Relaxed structures from a DFT study of Te on Ge's site at the extrinsic stacking fault on (111) in Ge (Fd-3m)

They can include metastable forms, forms that only their symmetry keeps from distorting, and reference structures, such as a clean host or a free molecule. Many lattices were held, and may come from another functional. Learned potentials proposed many of the starting structures, and made any amorphous part.

A periodic cell with the fault and a point defect at one site (167 Ge and 1 Te atoms), relaxed in r2SCAN:
168
Lattice="12.0491 -6.9566 0 0 13.9131 0 0 0 22.9983" pbc="T T T"
Ge 10.033 -3.474 2.429
Ge 4.015 -0.043 2.409
Ge 8.04 -0.004 2.432
Ge 12.042 0.007 2.429
Ge 1.968 3.502 2.409
Ge 6.061 3.502 2.407
Ge 10.045 3.482 2.43
Ge 4.014 6.968 2.431
Ge 8.036 6.962 2.429
Ge 12.038 6.952 2.431
Ge 2.005 10.429 2.429
Ge 6.025 10.428 2.429
Ge 4.016 2.321 3.026
Ge 12.035 -4.644 3.248
Ge 6.036 -1.166 3.248
Ge 8.043 2.313 3.249
Ge 2.006 5.814 3.249
Ge 6.022 5.813 3.249
Ge 1.993 12.748 3.249
Ge 8.033 -4.637 3.256
Ge 10.045 -1.16 3.263
Ge 10.034 5.796 3.264
Ge -0.001 9.278 3.257
Ge 4.015 9.283 3.263
Ge 8.034 -4.637 5.715
Ge 11.986 -4.622 5.705
Ge 6.039 -1.23 5.704
Ge 10.029 -1.154 5.724
Ge 8.089 2.335 5.706
Ge 1.953 5.848 5.704
Ge 6.065 5.841 5.706
Ge 10.044 5.8 5.725
Ge 0.001 9.278 5.716
Ge 4.014 9.265 5.724
Ge 1.989 12.694 5.705
Te 4.021 2.322 5.756
Ge 8.047 -2.339 6.55
Ge 10.059 1.159 6.546
Ge 12.033 4.621 6.549
Ge 6.032 8.134 6.546
Ge 10.017 8.113 6.549
Ge 12.035 -2.316 6.554
Ge 1.745 1.009 6.64
Ge 6.3 0.989 6.643
Ge 8.035 4.641 6.556
Ge 4.005 4.959 6.641
Ge 1.997 8.141 6.55
Ge 4.01 11.583 6.554
Ge 8.03 -2.323 9.022
Ge 12.041 -2.319 9.033
Ge 10.037 1.16 9.022
Ge 8.031 4.639 9.034
Ge 12.045 4.634 9.023
Ge 2.001 8.119 9.022
Ge 6.021 8.115 9.023
Ge 10.034 8.117 9.023
Ge 4.011 11.59 9.033
Ge 1.963 1.136 9.067
Ge 6.062 1.132 9.065
Ge 4.01 4.688 9.064
Ge 10.031 -1.157 9.843
Ge 4.013 2.32 9.798
Ge 12.043 2.318 9.844
Ge 10.042 5.8 9.843
Ge 4.012 9.269 9.843
Ge 8.027 9.274 9.844
Ge 12.025 -4.632 9.863
Ge 6.024 -1.183 9.862
Ge 8.047 2.325 9.863
Ge 1.986 5.811 9.862
Ge 6.035 5.809 9.862
Ge 2 12.733 9.863
Ge 8.032 -4.635 12.3
Ge 12.043 -4.63 12.312
Ge 6.022 -1.165 12.312
Ge 10.039 -1.156 12.298
Ge 4.016 2.321 12.276
Ge 8.038 2.327 12.312
Ge 2 5.802 12.312
Ge 6.032 5.801 12.312
Ge 10.042 5.8 12.299
Ge -0.001 9.277 12.3
Ge 4.016 9.277 12.298
Ge 2.01 12.749 12.313
Ge 10.035 -3.473 13.126
Ge 0 0.003 13.119
Ge 4.016 0.006 13.119
Ge 8.031 0.003 13.119
Ge 12.042 0.005 13.128
Ge 2.011 3.479 13.119
Ge 6.02 3.478 13.118
Ge 10.046 3.484 13.128
Ge 4.016 6.958 13.119
Ge 8.038 6.962 13.128
Ge 2.007 10.431 13.127
Ge 6.023 10.43 13.127
Ge 6.022 -3.478 15.603
Ge 10.037 -3.475 15.602
Ge -0.001 0.002 15.597
Ge 4.014 0.002 15.597
Ge 8.03 0.002 15.597
Ge 12.046 0.003 15.603
Ge 2.007 3.479 15.597
Ge 6.022 3.48 15.596
Ge 10.041 3.481 15.604
Ge 4.015 6.957 15.597
Ge 8.033 6.96 15.603
Ge 2.007 10.434 15.603
Ge 8.032 -4.635 16.424
Ge 12.048 -4.635 16.418
Ge 2.007 -1.158 16.418
Ge 6.023 -1.156 16.418
Ge 10.037 -1.155 16.419
Ge 4.015 2.321 16.42
Ge 8.032 2.321 16.418
Ge 2.008 5.799 16.418
Ge 6.023 5.799 16.418
Ge 10.043 5.802 16.42
Ge -0.001 9.278 16.424
Ge 4.016 9.274 16.419
Ge 8.031 -4.636 18.88
Ge 12.047 -4.636 18.875
Ge 2.006 -1.159 18.876
Ge 6.022 -1.158 18.875
Ge 10.035 -1.154 18.874
Ge 4.014 2.32 18.879
Ge 8.03 2.321 18.875
Ge 12.047 2.321 18.881
Ge 2.006 5.799 18.875
Ge 6.023 5.799 18.875
Ge 10.044 5.802 18.874
Ge 4.015 9.271 18.874
Ge 10.04 -5.794 19.696
Ge 8.03 -2.316 19.695
Ge 12.043 -2.314 19.684
Ge 2.006 1.161 19.694
Ge 6.023 1.161 19.695
Ge 10.038 1.163 19.695
Ge 4.015 4.64 19.695
Ge 8.036 4.643 19.684
Ge 2.006 8.117 19.695
Ge 6.024 8.117 19.695
Ge -0.001 11.596 19.696
Ge 4.015 11.59 19.685
Ge 12.037 -2.309 22.139
Ge 8.044 4.647 22.138
Ge 4.016 11.583 22.139
Ge 10.04 -5.794 22.153
Ge 8.031 -2.317 22.152
Ge 2.005 1.16 22.153
Ge 6.025 1.16 22.153
Ge 10.04 1.163 22.153
Ge 4.015 4.642 22.153
Ge 2.006 8.118 22.152
Ge 6.024 8.118 22.152
Ge -0.001 11.596 22.153
Ge 12.046 -6.955 22.971
Ge 6.025 -3.478 22.969
Ge 10.039 -3.474 22.969
Ge 4.016 -0.01 22.951
Ge 8.034 0.001 22.971
Ge 12.046 0.004 22.969
Ge 1.998 3.487 22.951
Ge 6.035 3.487 22.95
Ge 10.042 3.482 22.97
Ge 4.015 6.961 22.971
Ge 8.034 6.961 22.969
Ge 2.008 10.435 22.969

A periodic cell with the fault and a point defect at one site (167 Ge and 1 Te atoms), relaxed in r2SCAN:
168
Lattice="12.0491 -6.9566 0 0 13.9131 0 0 0 22.9983" pbc="T T T"
Ge 10.006 3.455 0.019
Ge 7.996 6.937 0.018
Te 0.744 0.429 2.131
Ge 6.03 -3.479 2.443
Ge 9.954 -3.454 2.434
Ge 8.063 0.019 2.44
Ge 6.022 3.477 2.448
Ge 2.047 3.571 2.45
Ge 0.003 6.961 2.443
Ge 4.048 6.973 2.44
Ge 1.986 10.347 2.434
Ge 4.117 -0.013 2.45
Ge 10.011 3.551 2.479
Ge 8.081 6.893 2.479
Ge 10.239 5.911 3.183
Ge 6.104 -1.171 3.267
Ge 10.048 -1.143 3.264
Ge 4.013 2.316 3.265
Ge 8.037 2.327 3.258
Ge 11.989 2.316 3.262
Ge 6.034 5.796 3.258
Ge 2.039 5.871 3.267
Ge 8 9.224 3.262
Ge 4.035 9.273 3.264
Ge 12.025 -4.341 3.377
Ge 2.255 12.584 3.378
Ge 10.005 5.776 5.645
Ge 6.028 -1.164 5.724
Ge 10.03 -1.161 5.724
Ge 4.02 2.321 5.722
Ge 8.024 2.322 5.716
Ge 12.041 2.315 5.721
Ge 2.006 5.802 5.724
Ge 6.023 5.788 5.716
Ge 4.01 9.266 5.724
Ge 8.025 9.27 5.72
Ge 12.015 -4.643 5.802
Ge 1.987 12.727 5.802
Ge 8.028 -2.327 6.55
Ge 2.014 1.162 6.544
Ge 6.026 1.154 6.544
Ge 10.03 1.16 6.541
Ge 4.013 4.641 6.544
Ge 11.991 4.631 6.549
Ge 6.02 8.107 6.541
Ge 10.006 8.069 6.549
Ge 12.043 -2.302 6.564
Ge 8.03 4.636 6.552
Ge 1.999 8.116 6.55
Ge 4.028 11.58 6.563
Ge 8.03 -2.326 9.028
Ge 12.044 -2.315 9.04
Ge 2.001 1.155 9.026
Ge 6.019 1.155 9.024
Ge 10.033 1.156 9.021
Ge 4.01 4.635 9.024
Ge 8.015 4.627 9.027
Ge 12.033 4.632 9.026
Ge 2.001 8.116 9.028
Ge 6.018 8.11 9.021
Ge 10.028 8.104 9.026
Ge 4.018 11.587 9.04
Ge 12.037 -4.643 9.841
Ge 6.024 -1.162 9.848
Ge 10.031 -1.16 9.849
Ge 4.009 2.315 9.844
Ge 8.026 2.312 9.848
Ge 12.038 2.314 9.847
Ge 2.006 5.797 9.848
Ge 6.015 5.794 9.848
Ge 10.024 5.787 9.849
Ge 4.012 9.266 9.849
Ge 8.023 9.268 9.846
Ge 1.998 12.745 9.841
Ge 12.043 -4.643 12.295
Ge 6.022 -1.162 12.299
Ge 10.034 -1.162 12.3
Ge 4.013 2.316 12.297
Ge 8.031 2.311 12.297
Ge 12.042 2.313 12.299
Ge 2.006 5.795 12.3
Ge 6.018 5.798 12.297
Ge 10.033 5.792 12.299
Ge 4.012 9.269 12.3
Ge 8.025 9.271 12.298
Ge 2.002 12.749 12.295
Ge 10.033 -3.482 13.114
Ge 4.01 -0.005 13.115
Ge 8.027 -0.004 13.126
Ge 12.043 -0.007 13.117
Ge 2.001 3.474 13.115
Ge 6.024 3.477 13.107
Ge 10.035 3.473 13.12
Ge 4.011 6.952 13.126
Ge 8.026 6.952 13.12
Ge 12.042 6.951 13.116
Ge 2.002 10.428 13.114
Ge 6.016 10.432 13.116
Ge 10.034 -3.48 15.591
Ge 4.014 -0.004 15.593
Ge 8.029 -0.003 15.603
Ge 12.045 -0.009 15.594
Ge 2.005 3.476 15.593
Ge 6.031 3.481 15.581
Ge 10.037 3.473 15.598
Ge 4.012 6.953 15.603
Ge 8.027 6.954 15.597
Ge 12.044 6.953 15.595
Ge 2.004 10.428 15.592
Ge 6.016 10.434 15.593
Ge 12.042 -4.638 16.411
Ge 6.021 -1.162 16.42
Ge 10.037 -1.164 16.421
Ge 4.026 2.323 16.391
Ge 8.03 2.317 16.421
Ge 12.046 2.31 16.409
Ge 2.005 5.793 16.42
Ge 6.022 5.794 16.42
Ge 10.036 5.793 16.416
Ge 4.012 9.272 16.421
Ge 8.024 9.276 16.409
Ge 2.005 12.746 16.411
Ge 4.042 2.333 18.837
Ge 6.021 -1.16 18.878
Ge 10.037 -1.161 18.878
Ge -0.001 2.32 18.866
Ge 8.033 2.316 18.878
Ge 2.006 5.793 18.878
Ge 6.023 5.796 18.878
Ge 10.031 5.791 18.874
Ge -0.001 9.259 18.862
Ge 4.014 9.271 18.878
Ge 8.019 9.281 18.861
Ge 2.009 12.751 18.866
Ge 2.04 1.177 19.625
Ge 8.029 -2.319 19.697
Ge 12.046 -2.321 19.694
Ge 6.025 1.159 19.695
Ge 10.04 1.158 19.698
Ge 4.017 4.637 19.695
Ge 8.027 4.633 19.701
Ge 12.046 4.623 19.669
Ge 2.007 8.112 19.697
Ge 6.024 8.114 19.698
Ge 10.027 8.12 19.668
Ge 4.014 11.591 19.694
Ge 2.045 1.18 22.069
Ge 12.015 4.553 22.128
Ge 9.951 8.128 22.128
Ge 4.02 -2.322 22.153
Ge 8.023 -2.325 22.157
Ge 6.018 1.155 22.157
Ge 10.029 1.154 22.158
Ge 0 4.642 22.153
Ge 4.01 4.634 22.157
Ge 8.024 4.632 22.159
Ge 1.998 8.11 22.157
Ge 6.014 8.107 22.158
Ge 12.022 6.941 22.653
Ge 10.041 -3.473 22.971
Ge 4.01 -0.009 22.98
Ge 8.027 -0.007 22.979
Ge 12.038 0.001 22.983
Ge 1.998 3.476 22.98
Ge 6.016 3.473 22.984
Ge 4.008 6.955 22.979
Ge 2.013 10.431 22.972
Ge 6.021 10.424 22.983

A periodic cell with the fault and a point defect at one site (167 Ge and 1 Te atoms), relaxed in r2SCAN:
168
Lattice="12.0491 -6.9566 0 0 13.9131 0 0 0 22.9983" pbc="T T T"
Ge 10.023 -3.457 2.43
Ge 4.063 0.035 2.421
Ge 8.002 -0.043 2.433
Ge 12.03 -0.006 2.437
Ge 10.06 3.414 2.405
Ge 2.063 3.5 2.421
Ge 6.059 3.497 2.449
Ge 3.964 6.95 2.433
Ge 7.987 7.003 2.405
Ge 2.019 10.408 2.43
Ge 6.01 10.42 2.437
Te 11.896 6.868 2.488
Ge 8.046 2.271 3.239
Ge 5.99 5.831 3.239
Ge 8.028 -4.622 3.263
Ge 2.156 -1.213 3.299
Ge 6.014 -1.193 3.26
Ge 10.025 -1.152 3.262
Ge 4.05 2.338 3.267
Ge 0.029 2.471 3.298
Ge 1.975 5.803 3.26
Ge 0.012 9.262 3.263
Ge 4.016 9.256 3.262
Ge 9.105 5.256 3.645
Ge 8.032 -4.637 5.722
Ge 6.031 -1.156 5.718
Ge 10.04 -1.156 5.719
Ge 4.036 2.329 5.725
Ge 8.042 2.339 5.703
Ge 2.016 5.8 5.718
Ge 6.048 5.793 5.703
Ge 0.001 9.273 5.722
Ge 4.019 9.272 5.719
Ge 2.024 -1.158 5.752
Ge 0.01 2.33 5.751
Ge 10.069 5.813 5.788
Ge 4.036 -2.325 6.546
Ge 8.036 -2.32 6.541
Ge 2.029 1.171 6.545
Ge 6.046 1.165 6.539
Ge 10.035 1.164 6.542
Ge 0.006 4.657 6.546
Ge 4.033 4.652 6.54
Ge 2.01 8.118 6.541
Ge 6.026 8.107 6.542
Ge 10.046 -5.778 6.559
Ge 8.047 4.645 6.584
Ge 0.02 11.588 6.559
Ge 10.041 -5.793 9.035
Ge 8.032 -2.319 9.022
Ge 12.047 -2.318 9.028
Ge 2.011 1.16 9.027
Ge 6.027 1.157 9.022
Ge 10.039 1.161 9.023
Ge 4.016 4.641 9.022
Ge 2.008 8.115 9.022
Ge 6.025 8.112 9.023
Ge 0.004 11.592 9.035
Ge 4.017 11.591 9.028
Ge 8.009 4.623 9.056
Ge 2.009 -1.159 9.847
Ge 6.024 -1.16 9.843
Ge 10.037 -1.157 9.843
Ge 0.001 2.318 9.847
Ge 4.02 2.32 9.841
Ge 2.008 5.797 9.843
Ge 10.03 5.79 9.842
Ge -0.001 9.271 9.847
Ge 4.017 9.27 9.843
Ge 8.029 9.276 9.847
Ge 8.029 2.308 9.863
Ge 6.014 5.798 9.863
Ge 2.011 -1.157 12.299
Ge 6.026 -1.16 12.297
Ge 10.04 -1.16 12.297
Ge 0.004 2.32 12.299
Ge 4.019 2.32 12.295
Ge 8.033 2.308 12.308
Ge 12.048 2.315 12.299
Ge 2.009 5.798 12.297
Ge 6.016 5.802 12.308
Ge 10.045 5.799 12.293
Ge 4.016 9.275 12.297
Ge 8.029 9.275 12.299
Ge 10.04 -3.481 13.113
Ge 0.001 0 13.119
Ge 4.019 0.001 13.116
Ge 8.033 -0.007 13.127
Ge 2.011 3.479 13.116
Ge 6.026 3.478 13.115
Ge 10.039 3.479 13.115
Ge -0.001 6.953 13.118
Ge 4.011 6.959 13.127
Ge 8.033 6.954 13.115
Ge 2.007 10.435 13.114
Ge 6.022 10.435 13.118
Ge 10.041 -3.481 15.592
Ge 0.002 0.001 15.597
Ge 4.02 0.001 15.595
Ge 8.032 -0.005 15.603
Ge 12.047 -0.004 15.597
Ge 2.011 3.48 15.595
Ge 6.026 3.479 15.593
Ge 10.04 3.478 15.593
Ge 4.012 6.958 15.603
Ge 8.032 6.955 15.593
Ge 2.006 10.435 15.592
Ge 6.021 10.434 15.597
Ge 2.012 -1.158 16.413
Ge 6.025 -1.161 16.421
Ge 10.04 -1.165 16.417
Ge 0.003 2.321 16.413
Ge 4.02 2.321 16.412
Ge 8.033 2.318 16.416
Ge 2.007 5.797 16.421
Ge 6.024 5.797 16.416
Ge 10.042 5.797 16.414
Ge -0.001 9.274 16.411
Ge 4.012 9.276 16.417
Ge 8.032 9.274 16.411
Ge 2.015 -1.161 18.869
Ge 6.027 -1.159 18.877
Ge 10.043 -1.165 18.87
Ge 0.003 2.325 18.869
Ge 4.027 2.325 18.865
Ge 8.034 2.319 18.872
Ge 12.045 2.312 18.866
Ge 2.011 5.798 18.877
Ge 6.026 5.798 18.872
Ge 10.039 5.795 18.871
Ge 4.014 9.279 18.87
Ge 8.025 9.275 18.866
Ge 10.042 -5.794 19.673
Ge 4.021 -2.318 19.693
Ge 8.036 -2.323 19.687
Ge 2.018 1.164 19.669
Ge 6.029 1.161 19.691
Ge 10.039 1.151 19.686
Ge 0.003 4.64 19.693
Ge 4.021 4.64 19.691
Ge 8.033 4.637 19.695
Ge 2.007 8.12 19.687
Ge 6.017 8.117 19.686
Ge 0.004 11.593 19.673
Ge 10.02 -5.778 22.13
Ge 8.032 -2.32 22.145
Ge 2.062 1.19 22.126
Ge 6.041 1.166 22.149
Ge 10.038 1.152 22.14
Ge 4.031 4.648 22.149
Ge 2.007 8.115 22.145
Ge 6.018 8.116 22.14
Ge 0.007 11.566 22.13
Ge 4.028 -2.322 22.15
Ge 0.003 4.648 22.15
Ge 8.033 4.637 22.151
Ge 0.03 0.017 22.803
Ge 10.047 -3.467 22.969
Ge 4.04 -0.003 22.963
Ge 8.036 -0.011 22.974
Ge 2.018 3.499 22.963
Ge 6.028 3.48 22.987
Ge 10.043 3.47 22.957
Ge -0.001 6.965 22.976
Ge 4.009 6.963 22.974
Ge 8.027 6.962 22.957
Ge 2.022 10.434 22.969
Ge 6.032 10.428 22.976

A periodic cell with the fault and a point defect at one site (167 Ge and 1 Te atoms), relaxed in r2SCAN:
168
Lattice="12.0491 -6.9566 0 0 13.9131 0 0 0 22.9983" pbc="T T T"
Ge 9.995 -3.438 2.425
Ge 4.07 0.015 2.426
Ge 8.035 -0.002 2.431
Ge 10.029 3.419 2.427
Ge 2.051 3.512 2.426
Ge 6.031 3.479 2.439
Ge -0.001 6.945 2.438
Ge 4.019 6.954 2.431
Ge 7.978 6.97 2.427
Te 12.048 6.954 2.443
Ge 2.023 10.37 2.425
Ge 6.017 10.435 2.438
Ge 6.043 -1.168 3.263
Ge 10.035 -1.139 3.267
Ge 4.025 2.321 3.274
Ge 8.019 2.301 3.266
Ge 2.013 5.812 3.263
Ge 6.005 5.79 3.265
Ge 0 9.26 3.272
Ge 4.035 9.255 3.268
Ge 8.022 9.277 3.272
Ge 12.045 -4.364 3.357
Ge 9.805 5.657 3.363
Ge 2.245 12.609 3.357
Ge 8.025 -4.633 5.726
Ge 6.025 -1.16 5.719
Ge 10.043 -1.161 5.72
Ge 4.031 2.324 5.727
Ge 8.038 2.318 5.72
Ge 2.01 5.794 5.719
Ge 6.028 5.798 5.719
Ge 0.003 9.262 5.726
Ge 4.019 9.274 5.721
Ge 2.026 -1.169 5.776
Ge 0.004 2.334 5.776
Ge 10.028 5.786 5.781
Ge 8.035 -2.314 6.547
Ge 6.033 1.157 6.548
Ge 10.041 1.156 6.549
Ge 4.021 4.642 6.547
Ge 2.016 8.111 6.548
Ge 6.024 8.114 6.549
Ge 10.031 -5.791 6.551
Ge 4.037 -2.33 6.569
Ge 2.026 1.166 6.55
Ge 8.016 4.626 6.57
Ge 0.003 4.657 6.569
Ge 0.004 11.578 6.551
Ge 8.033 -2.32 9.028
Ge 12.047 -2.312 9.048
Ge 2.008 1.156 9.033
Ge 6.025 1.155 9.029
Ge 10.039 1.156 9.03
Ge 4.015 4.636 9.028
Ge 8.021 4.627 9.049
Ge 2.009 8.112 9.029
Ge 6.023 8.111 9.03
Ge 10.039 8.113 9.033
Ge -0.001 11.59 9.034
Ge 4.024 11.584 9.048
Ge 12.048 -4.638 9.849
Ge 4.018 2.317 9.848
Ge 10.036 5.792 9.848
Ge 0 9.269 9.849
Ge 8.03 9.274 9.849
Ge 2.01 12.748 9.849
Ge 6.03 -1.161 9.855
Ge 10.034 -1.158 9.856
Ge 8.031 2.308 9.857
Ge 2.012 5.797 9.855
Ge 6.017 5.796 9.856
Ge 4.016 9.265 9.856
Ge 6.029 -1.16 12.304
Ge 10.037 -1.162 12.302
Ge 0.001 2.315 12.299
Ge 4.019 2.316 12.301
Ge 8.034 2.311 12.303
Ge 2.013 5.795 12.304
Ge 6.021 5.797 12.303
Ge 10.041 5.794 12.3
Ge 0.001 9.27 12.302
Ge 4.016 9.267 12.303
Ge 8.032 9.273 12.302
Ge 2.008 12.751 12.299
Ge 10.042 -3.481 13.117
Ge 4.017 -0.004 13.117
Ge 8.034 -0.003 13.129
Ge 2.009 3.475 13.117
Ge 6.029 3.477 13.115
Ge 10.041 3.474 13.118
Ge 0 6.949 13.115
Ge 4.017 6.953 13.129
Ge 8.032 6.953 13.117
Ge 2.01 10.431 13.117
Ge 6.021 10.433 13.116
Ge 0 13.91 13.12
Ge 10.038 -3.482 15.597
Ge 4.015 -0.004 15.597
Ge 8.03 -0.005 15.607
Ge 12.046 -0.01 15.594
Ge 2.007 3.474 15.596
Ge 6.027 3.476 15.593
Ge 10.038 3.472 15.597
Ge 4.014 6.951 15.607
Ge 8.029 6.952 15.597
Ge 12.047 6.952 15.601
Ge 2.006 10.428 15.597
Ge 6.017 10.432 15.594
Ge 12.047 -4.641 16.417
Ge 6.022 -1.164 16.42
Ge 10.039 -1.165 16.422
Ge 4.022 2.318 16.405
Ge 8.032 2.314 16.421
Ge 12.047 2.308 16.406
Ge 2.006 5.792 16.42
Ge 6.023 5.793 16.422
Ge 10.038 5.792 16.416
Ge 4.014 9.271 16.422
Ge 8.025 9.274 16.406
Ge 2.008 12.748 16.417
Ge 8.02 -4.631 18.855
Ge 6.026 -1.162 18.874
Ge 10.041 -1.162 18.875
Ge 0.001 2.319 18.873
Ge 4.032 2.324 18.854
Ge 8.034 2.316 18.875
Ge 2.01 5.795 18.874
Ge 6.026 5.794 18.875
Ge 10.04 5.793 18.872
Ge 0.003 9.256 18.855
Ge 4.017 9.271 18.875
Ge 2.012 12.75 18.873
Ge 10.03 -5.792 19.66
Ge 8.033 -2.32 19.687
Ge 2.023 1.165 19.66
Ge 6.027 1.158 19.686
Ge 10.043 1.156 19.687
Ge 0.001 4.638 19.688
Ge 4.019 4.636 19.686
Ge 8.033 4.634 19.689
Ge 2.011 8.112 19.687
Ge 6.025 8.114 19.687
Ge 0.002 11.577 19.66
Ge 4.02 11.59 19.688
Ge 10.001 -5.775 22.112
Ge 4.028 -2.326 22.146
Ge 8.03 -2.317 22.145
Ge 2.054 1.182 22.111
Ge 6.032 1.159 22.144
Ge 10.042 1.153 22.146
Ge 0.002 4.646 22.145
Ge 4.023 4.638 22.145
Ge 8.025 4.63 22.146
Ge 2.012 8.108 22.146
Ge 6.022 8.115 22.146
Ge 0.003 11.544 22.113
Ge 0.006 0 22.697
Ge 6.032 -3.484 22.977
Ge 10.047 -3.467 22.964
Ge 4.029 -0.011 22.965
Ge 8.036 -0.001 22.97
Ge 2.008 3.489 22.965
Ge 6.022 3.473 22.977
Ge 10.031 3.473 22.966
Ge 8.026 6.945 22.966
Ge 0.002 6.96 22.977
Ge 4.021 6.954 22.971
Ge 2.024 10.428 22.965

A periodic cell with the fault and a point defect at one site (167 Ge and 1 Te atoms), relaxed in r2SCAN:
168
Lattice="12.0491 -6.9566 0 0 13.9131 0 0 0 22.9983" pbc="T T T"
Ge 6.022 -3.477 -0.001
Ge 10.03 -3.409 0.041
Ge 4.084 -0.023 0.041
Ge 9.988 3.433 0.041
Ge 2.022 3.548 0.041
Ge 6.03 3.481 -0.001
Ge 7.968 6.933 0.041
Ge 0 6.953 -0.001
Ge 2.063 10.39 0.041
Ge 12.047 -6.957 2.212
Ge 6.024 -3.477 2.459
Ge 10.064 -3.487 2.496
Ge 3.998 -0.015 2.496
Ge 8.033 0.001 2.456
Ge 1.986 3.47 2.496
Ge 6.026 3.48 2.459
Ge 10.037 3.503 2.496
Ge 8.052 6.942 2.497
Ge 0 6.956 2.459
Ge 4.017 6.957 2.456
Ge 2.012 10.459 2.496
Ge 8.033 -4.637 3.27
Ge 6.025 -1.159 3.277
Ge 10.042 -1.159 3.277
Ge 1.938 -1.118 3.271
Ge 0.001 2.238 3.271
Ge 4.017 2.32 3.27
Ge 8.033 2.32 3.277
Ge 2.009 5.798 3.278
Ge 6.026 5.798 3.278
Ge 10.111 5.838 3.273
Ge 0.001 9.276 3.27
Ge 4.017 9.277 3.277
Ge 8.037 -4.64 5.729
Ge 2.015 -1.163 5.722
Ge 6.026 -1.164 5.735
Ge 10.043 -1.155 5.734
Ge 0 2.327 5.723
Ge 4.012 2.316 5.729
Ge 8.027 2.32 5.735
Ge 2.005 5.801 5.735
Ge 6.022 5.793 5.735
Ge 10.033 5.793 5.724
Ge 0 9.281 5.729
Ge 4.021 9.276 5.735
Ge 10.048 -5.8 6.545
Ge 8.036 -2.32 6.548
Ge 2.002 1.156 6.545
Ge 6.022 1.158 6.548
Ge 10.041 1.164 6.548
Ge 4.014 4.636 6.548
Ge 2.009 8.12 6.548
Ge 6.028 8.115 6.548
Ge 0.001 11.603 6.545
Ge 4.018 -2.319 6.556
Ge 0 4.639 6.556
Ge 8.032 4.638 6.557
Ge 10.04 -5.796 9.023
Ge 4.021 -2.321 9.032
Ge 8.033 -2.32 9.025
Ge 2.01 1.16 9.023
Ge 6.024 1.16 9.025
Ge 10.042 1.16 9.025
Ge 0.001 4.642 9.032
Ge 4.017 4.636 9.025
Ge 8.029 4.635 9.033
Ge 2.008 8.116 9.026
Ge 6.026 8.117 9.026
Ge 0.001 11.593 9.023
Ge 8.033 -4.639 9.847
Ge 2.008 -1.16 9.844
Ge 6.026 -1.158 9.844
Ge 10.038 -1.16 9.845
Ge 0 2.318 9.844
Ge 4.016 2.318 9.847
Ge 8.033 2.316 9.845
Ge 2.011 5.797 9.845
Ge 6.022 5.799 9.845
Ge 10.041 5.797 9.843
Ge 0 9.275 9.847
Ge 4.015 9.272 9.845
Ge 8.032 -4.637 12.3
Ge 2.008 -1.159 12.296
Ge 6.027 -1.155 12.294
Ge 10.037 -1.162 12.294
Ge 0.002 2.317 12.296
Ge 4.02 2.32 12.3
Ge 8.038 2.315 12.294
Ge 2.015 5.795 12.294
Ge 6.025 5.802 12.295
Ge 10.044 5.798 12.296
Ge 0.002 9.273 12.3
Ge 4.014 9.271 12.294
Ge 6.017 -3.474 13.103
Ge 10.043 -3.479 13.116
Ge 0.001 -0.001 13.123
Ge 4.017 -0.002 13.115
Ge 8.034 -0.001 13.122
Ge 2.008 3.478 13.115
Ge 6.034 3.482 13.104
Ge 10.041 3.478 13.115
Ge 0.001 6.946 13.103
Ge 4.017 6.956 13.123
Ge 8.034 6.955 13.115
Ge 2.01 10.435 13.116
Ge 6.006 -3.468 15.575
Ge 10.039 -3.48 15.594
Ge 0.001 -0.001 15.604
Ge 4.018 0.002 15.594
Ge 8.034 -0.001 15.6
Ge 2.012 3.477 15.594
Ge 6.045 3.488 15.576
Ge 10.044 3.476 15.594
Ge 0.001 6.933 15.575
Ge 4.017 6.956 15.6
Ge 8.033 6.958 15.594
Ge 2.007 10.432 15.594
Ge 8.01 -4.624 16.378
Ge 2.012 -1.161 16.423
Ge 6.024 -1.157 16.419
Ge 10.041 -1.164 16.419
Ge 0.002 2.32 16.423
Ge 4.042 2.332 16.378
Ge 8.038 2.319 16.419
Ge 2.011 5.793 16.419
Ge 6.028 5.8 16.419
Ge 10.041 5.796 16.423
Ge 0.001 9.247 16.378
Ge 4.014 9.275 16.419
Ge 7.985 -4.611 18.819
Ge 4.064 2.346 18.819
Ge 0 9.219 18.819
Ge 2.012 -1.162 18.886
Ge 6.024 -1.152 18.879
Ge 10.035 -1.165 18.879
Ge 0 2.322 18.886
Ge 8.041 2.316 18.879
Ge 2.015 5.792 18.88
Ge 6.027 5.804 18.879
Ge 10.039 5.795 18.886
Ge 4.009 9.272 18.879
Ge 9.982 -5.762 19.626
Ge 2.068 1.193 19.628
Ge 0.001 11.524 19.626
Ge 4.021 -2.321 19.695
Ge 8.026 -2.317 19.696
Ge 6.032 1.165 19.695
Ge 10.043 1.15 19.696
Ge 0.001 4.641 19.695
Ge 4.026 4.64 19.695
Ge 8.031 4.636 19.694
Ge 2.007 8.107 19.696
Ge 6.019 8.121 19.696
Ge 9.772 -5.641 22.078
Te 0.001 0 22.072
Ge 2.279 1.316 22.08
Ge 0 11.281 22.078
Ge 4.021 -2.32 22.154
Ge 8.015 -2.306 22.16
Ge 10.039 1.137 22.16
Ge 6.046 1.17 22.159
Ge 0.001 4.642 22.154
Ge 8.031 4.637 22.153
Ge 4.037 4.65 22.159
Ge 2.011 8.093 22.16
Ge 6.004 8.125 22.16
Ge 8.032 0 22.991
Ge 4.017 6.956 22.991
